Relaxed structures: Pm-3m NdCd(111) on Ccce AuSn4(010)

5 cells of NdCd(111) on 3 of AuSn4(010), with [1-21] along [101]; the film is strained by +2.4% and −1.5% in the plane and −0.3% along its normal. The learned potential PET-MAD placed the film on the substrate, for up to three pairs of terminations. DFT then relaxed up to 6 Å on each side of the interface, with the rest of the substrate held and the rest of the film rigid, and the same atoms of each slab alone.

The interface (12 Au, 30 Cd, 30 Nd and 48 Sn atoms), relaxed in r2SCAN+rVV10:
120
Lattice="6.5157 6.5326 0 -13.0314 6.5326 0 0 0 38.4" pbc="T T F"
Au -6.519 6.525 7.239
Au -0.003 6.525 7.239
Au -6.519 13.058 7.239
Sn -1.86 1.823 7.624
Sn -4.662 4.696 7.619
Sn 1.854 4.696 7.619
Sn -8.376 8.356 7.624
Sn -1.86 8.356 7.624
Sn -4.662 11.229 7.619
Sn 1.808 1.851 7.68
Sn -8.334 4.671 7.684
Sn -1.818 4.671 7.684
Sn -4.708 8.383 7.68
Sn 1.807 8.383 7.68
Sn -8.334 11.204 7.684
Sn 1.076 1.084 10.485
Sn -2.182 2.194 10.515
Sn -4.335 4.349 10.516
Sn 2.18 4.349 10.516
Sn -7.588 5.458 10.486
Sn -1.073 5.458 10.486
Sn 5.443 5.458 10.486
Sn -5.44 7.616 10.485
Sn 1.076 7.616 10.485
Sn -8.697 8.726 10.515
Sn -2.182 8.726 10.515
Sn -4.335 10.882 10.516
Au -6.516 3.266 12.039
Au 0 3.266 12.039
Au -9.774 6.533 12.039
Au -3.258 6.533 12.039
Au 3.258 6.533 12.039
Au -6.516 9.799 12.039
Sn 4.224 4.243 13.349
Sn -4.224 2.262 13.39
Sn -4.266 8.818 13.391
Sn -5.509 5.558 13.504
Sn -0.968 7.559 13.502
Sn -1.075 1.071 13.642
Sn -2.099 4.403 13.648
Sn -10.891 8.666 13.606
Sn -5.465 11.978 13.647
Sn -8.657 4.435 13.662
Sn 1.159 5.363 13.835
Sn -7.703 7.693 13.843
Sn 4.766 4.818 16.027
Sn 1.702 8.19 16.118
Sn -4.866 8.306 16.137
Sn -4.894 4.9 16.279
Sn -11.686 7.858 16.343
Sn -1.578 8.136 16.299
Sn -1.209 5.246 16.489
Sn -7.787 5.278 16.504
Sn -1.741 1.283 16.63
Sn -5.276 11.308 16.634
Au -9.806 9.507 17.635
Sn 1.715 5.991 18.115
Sn -7.114 8.226 18.098
Au -3.059 3.816 18.172
Au -2.703 9.945 18.174
Nd -0.037 3.242 18.691
Nd -9.814 6.428 18.721
Nd -3.817 6.931 18.67
Nd 0.429 9.273 18.699
Nd 5.047 5.062 18.995
Cd -5.026 10.306 19.837
Cd -2.717 1.508 19.852
Cd -6.59 5.609 20.145
Cd -0.898 6.471 20.09
Cd 2.747 2.755 20.387
Nd -3.414 4.417 21.115
Nd -2.127 9.604 21.126
Nd 1.941 5.811 21.215
Nd -7.244 8.471 21.215
Nd -12.563 6.992 21.258
Cd -0.311 3.622 22.088
Cd -9.404 6.209 22.107
Cd -4.338 7.456 22.143
Cd 0.939 8.735 22.145
Cd -8.245 11.324 22.313
Nd -2.52 1.412 23.309
Nd -6.464 5.25 23.347
Nd -1.266 6.573 23.338
Nd -5.096 10.526 23.303
Nd -10.409 9.157 23.458
Cd -3.445 4.376 24.378
Cd 1.768 5.682 24.378
Cd -12.567 6.989 24.378
Cd -7.354 8.295 24.378
Cd -2.142 9.602 24.378
Nd -0.404 3.505 25.479
Nd -9.526 6.118 25.479
Nd -4.314 7.424 25.479
Nd 0.899 8.731 25.479
Nd -8.223 11.344 25.479
Cd -2.595 1.31 26.705
Cd -6.504 5.23 26.705
Cd -1.292 6.537 26.705
Cd -10.414 9.149 26.705
Cd -5.201 10.456 26.705
Nd -3.488 4.33 27.72
Nd 1.725 5.636 27.72
Nd -12.61 6.943 27.72
Nd -7.397 8.249 27.72
Nd -2.185 9.556 27.72
Cd -0.468 3.438 29.11
Cd -9.59 6.051 29.11
Cd -4.378 7.358 29.11
Cd 0.835 8.665 29.11
Cd -8.287 11.277 29.11
Nd -6.573 5.151 30.056
Nd -1.36 6.457 30.056
Nd 3.852 7.764 30.056
Nd -10.482 9.07 30.056
Nd -5.27 10.377 30.056
Cd -3.571 4.232 30.881
Cd 1.641 5.539 30.881
Cd -12.693 6.845 30.881
Cd -7.481 8.152 30.881
Cd -2.268 9.458 30.881

The strained slab of Pm-3m NdCd(111) alone (30 Cd and 30 Nd atoms), relaxed in r2SCAN+rVV10:
60
Lattice="6.5157 6.5326 0 -13.0314 6.5326 0 0 0 25.6" pbc="T T F"
Nd -0.242 3.652 7.037
Nd 4.937 4.954 7.029
Nd -9.405 6.306 7.036
Nd -4.198 7.575 7.032
Nd 1.023 8.86 7.033
Cd -2.448 1.466 7.905
Cd -6.372 5.371 7.923
Cd -1.177 6.693 7.928
Cd -5.062 10.627 7.921
Cd 2.761 2.79 7.958
Nd 0.551 0.561 9.076
Nd -3.348 4.469 9.069
Nd 1.857 5.825 9.089
Nd -7.23 8.398 9.083
Nd -2.057 9.711 9.068
Cd -0.324 3.582 10.199
Cd -9.452 6.195 10.197
Cd -4.219 7.485 10.199
Cd 0.955 8.832 10.201
Cd -8.157 11.413 10.188
Nd -2.528 1.381 11.29
Nd -6.441 5.309 11.296
Nd -1.217 6.6 11.295
Nd -10.341 9.22 11.296
Nd -5.133 10.525 11.291
Cd -3.429 4.392 12.328
Cd 1.783 5.699 12.328
Cd -12.551 7.005 12.328
Cd -7.339 8.312 12.328
Cd -2.126 9.618 12.328
Nd -0.389 3.521 13.428
Nd -9.511 6.134 13.428
Nd -4.298 7.441 13.428
Nd 0.915 8.747 13.428
Nd -8.207 11.36 13.428
Cd -2.579 1.327 14.655
Cd -6.489 5.246 14.655
Cd -1.276 6.553 14.655
Cd -10.398 9.166 14.655
Cd -5.186 10.472 14.655
Nd -3.472 4.346 15.67
Nd 1.74 5.652 15.67
Nd -12.594 6.959 15.67
Nd -7.382 8.265 15.67
Nd -2.169 9.572 15.67
Cd -0.453 3.455 17.06
Cd -9.575 6.068 17.06
Cd -4.362 7.374 17.06
Cd 0.851 8.681 17.06
Cd -8.271 11.294 17.06
Nd -6.557 5.167 18.006
Nd -1.345 6.473 18.006
Nd 3.868 7.78 18.006
Nd -10.467 9.086 18.006
Nd -5.254 10.393 18.006
Cd -3.556 4.248 18.831
Cd 1.657 5.555 18.831
Cd -12.678 6.861 18.831
Cd -7.465 8.168 18.831
Cd -2.253 9.474 18.831

The interface (12 Au, 30 Cd, 30 Nd and 48 Sn atoms), relaxed in r2SCAN+rVV10:
120
Lattice="6.5157 6.5326 0 -13.0314 6.5326 0 0 0 38.4" pbc="T T F"
Au -6.519 6.525 7.365
Au -0.003 6.525 7.365
Au -6.519 13.058 7.365
Sn -4.662 4.696 7.745
Sn 1.854 4.696 7.745
Sn -4.662 11.229 7.745
Sn -1.86 1.823 7.75
Sn 1.808 1.851 7.806
Sn -8.334 4.671 7.81
Sn -1.818 4.671 7.81
Sn -8.376 8.356 7.75
Sn -4.708 8.383 7.806
Sn -1.86 8.356 7.75
Sn 1.807 8.383 7.806
Sn -8.334 11.204 7.81
Sn 1.076 1.084 10.611
Sn -2.182 2.194 10.642
Sn -4.335 4.349 10.643
Sn 2.18 4.349 10.643
Sn -7.588 5.458 10.612
Sn -1.073 5.458 10.612
Sn 5.443 5.458 10.612
Sn -5.44 7.616 10.611
Sn 1.076 7.616 10.611
Sn -8.697 8.726 10.642
Sn -2.182 8.726 10.642
Sn -4.335 10.882 10.643
Au -6.516 3.266 12.165
Au 0 3.266 12.165
Au -9.774 6.533 12.165
Au -3.258 6.533 12.165
Au 3.258 6.533 12.165
Au -6.516 9.799 12.165
Sn -4.241 2.316 13.57
Sn 4.286 4.33 13.633
Sn -7.495 7.491 13.606
Sn -2.173 10.829 13.62
Sn -5.507 12.041 13.596
Sn -1.088 1.148 13.687
Sn 2.191 2.205 13.67
Sn 1.004 5.455 13.744
Sn -4.319 8.741 13.661
Sn -1.096 7.617 13.757
Sn -5.229 5.42 13.943
Sn -2.133 4.478 14.012
Sn 1.839 7.921 16.278
Sn 1.419 1.521 16.446
Sn -8.154 4.838 16.439
Au -3.341 5.687 16.357
Sn -8.084 7.853 16.426
Sn -5.034 7.883 16.396
Sn -8.124 11.447 16.43
Sn -5.116 11.517 16.402
Sn -1.63 1.461 16.608
Sn 1.508 4.817 16.612
Sn -1.449 8.058 16.706
Sn -5.325 4.121 17.439
Sn -1.125 5.244 17.941
Au -3.728 9.723 17.97
Au -9.741 9.277 18.172
Cd -2.857 3.076 18.855
Cd 3.361 5.409 18.945
Nd -9.91 6.237 18.858
Cd -6.662 6.437 18.883
Nd -6.748 9.677 18.856
Cd -6.662 12.895 18.857
Cd -1.335 10.023 19.221
Nd 0.988 7.689 19.266
Nd 0.482 2.97 19.384
Nd -3.434 6.973 19.368
Cd -5.604 4.409 20.724
Cd 4.402 7.359 20.732
Cd -4.257 9.957 20.891
Cd -0.707 5.724 20.991
Cd -9.545 8.631 20.964
Nd 2.508 5.019 21.948
Nd -12.108 6.347 21.868
Nd -6.572 7.434 21.873
Nd -2.85 3.578 21.985
Nd -1.389 8.89 22.073
Cd -9.046 5.402 22.664
Cd -7.57 10.433 22.779
Cd 0.27 2.865 22.929
Cd -3.573 6.653 22.949
Cd 1.566 7.928 22.955
Nd -5.849 4.465 24.067
Nd -0.636 5.772 24.067
Nd 4.576 7.079 24.067
Nd -9.758 8.385 24.067
Nd -4.546 9.691 24.067
Cd -2.808 3.594 25.168
Cd 2.404 4.901 25.168
Cd -11.93 6.207 25.168
Cd -6.718 7.514 25.168
Cd -1.505 8.82 25.168
Nd 0.208 2.691 26.323
Nd -8.914 5.304 26.323
Nd -3.702 6.611 26.323
Nd 1.511 7.917 26.323
Nd -7.611 10.53 26.323
Cd -5.897 4.415 27.529
Cd -0.684 5.722 27.529
Cd 4.528 7.028 27.529
Cd -9.806 8.335 27.529
Cd -4.594 9.641 27.529
Nd -2.884 3.507 28.633
Nd 2.328 4.814 28.633
Nd -12.006 6.121 28.633
Nd -6.794 7.427 28.633
Nd -1.581 8.734 28.633
Cd 0.122 2.597 29.704
Cd -9 5.21 29.704
Cd -3.787 6.516 29.704
Cd 1.426 7.823 29.704
Cd -7.697 10.436 29.704
Nd -5.98 4.315 30.776
Nd -0.768 5.622 30.776
Nd 4.445 6.928 30.776
Nd -9.89 8.235 30.776
Nd -4.677 9.541 30.776

The strained slab of Pm-3m NdCd(111) alone (30 Cd and 30 Nd atoms), relaxed in r2SCAN+rVV10:
60
Lattice="6.5157 6.5326 0 -13.0314 6.5326 0 0 0 25.6" pbc="T T F"
Cd -2.671 3.751 6.934
Cd 2.542 5.058 6.934
Cd -11.793 6.364 6.934
Cd -6.58 7.671 6.934
Cd -1.367 8.977 6.934
Nd 0.327 2.837 7.827
Nd -8.795 5.45 7.827
Nd -3.583 6.757 7.827
Nd 1.63 8.063 7.827
Nd -7.492 10.676 7.827
Cd -5.777 4.553 8.718
Cd -0.565 5.859 8.718
Cd 4.648 7.166 8.718
Cd -9.687 8.472 8.718
Cd -4.474 9.779 8.718
Nd -2.743 3.669 10.004
Nd 2.47 4.976 10.004
Nd -11.865 6.282 10.004
Nd -6.652 7.589 10.004
Nd -1.44 8.896 10.004
Cd 0.281 2.781 11.083
Cd -8.841 5.394 11.083
Cd -3.629 6.7 11.083
Cd 1.584 8.007 11.083
Cd -7.538 10.62 11.083
Nd -5.815 4.502 12.142
Nd -0.602 5.808 12.142
Nd 4.611 7.115 12.142
Nd -9.724 8.421 12.142
Nd -4.511 9.727 12.142
Cd -2.774 3.63 13.243
Cd 2.439 4.937 13.243
Cd -11.896 6.244 13.243
Cd -6.683 7.55 13.243
Cd -1.471 8.857 13.243
Nd 0.242 2.727 14.399
Nd -8.88 5.34 14.399
Nd -3.668 6.647 14.399
Nd 1.545 7.953 14.399
Nd -7.577 10.566 14.399
Cd -5.862 4.451 15.604
Cd -0.65 5.758 15.604
Cd 4.563 7.064 15.604
Cd -9.772 8.371 15.604
Cd -4.559 9.677 15.604
Nd -2.85 3.543 16.708
Nd 2.363 4.85 16.708
Nd -11.972 6.157 16.708
Nd -6.759 7.463 16.708
Nd -1.547 8.77 16.708
Cd 0.157 2.633 17.78
Cd -8.965 5.246 17.78
Cd -3.753 6.552 17.78
Cd 1.46 7.859 17.78
Cd -7.662 10.472 17.78
Nd -5.946 4.351 18.851
Nd -0.733 5.658 18.851
Nd 4.479 6.965 18.851
Nd -9.855 8.271 18.851
Nd -4.643 9.578 18.851
